Relaxed surfaces of TeAlNaCaO6 (R3)

Miller indices refer to the conventional cell with roughly a = 5.4 Å, c = 13.1 Å. A slab's termination, or an adsorbate's site, needn't be the most stable one. Unless it was free, the lattice is the bulk crystal's, which may come from another functional.

A (01-12) slab (3 Al, 3 Ca, 3 Na, 18 O and 3 Te atoms), relaxed in r2SCAN with the first 10 atoms held:
30
Lattice="5.3087 0 0 0 5.3338 0 0 0 24.6775" pbc="T T F"
Na 2.716 0 11.278
O 0.053 0.339 11.28
O 2.717 2.335 11.277
Ca 0.069 2.667 11.273
O 1.225 3.828 12.926
O 3.891 4.166 12.925
Al 0.073 0 13.16
Te 2.729 2.667 13.159
O 1.566 1.167 13.405
O 4.224 1.499 13.392
Na 5.199 2.703 7.547
O 2.745 2.942 7.508
O 0.116 5.115 7.493
Ca 2.589 5.183 7.61
O 3.776 1.091 9.195
O 1.127 1.584 9.229
Al 2.685 2.661 9.303
Te 0.035 0.01 9.373
O 4.224 3.805 9.635
O 1.576 4.221 9.631
Ca 2.775 0.029 15.05
Na 0.113 2.632 15.063
O 2.733 3.003 15.057
O 0.054 5.008 15.073
O 3.909 1.18 16.836
O 1.333 1.453 16.769
Al 2.765 2.706 16.836
Te 0.11 5.276 16.931
O 4.252 3.794 17.247
O 1.663 4.185 17.19
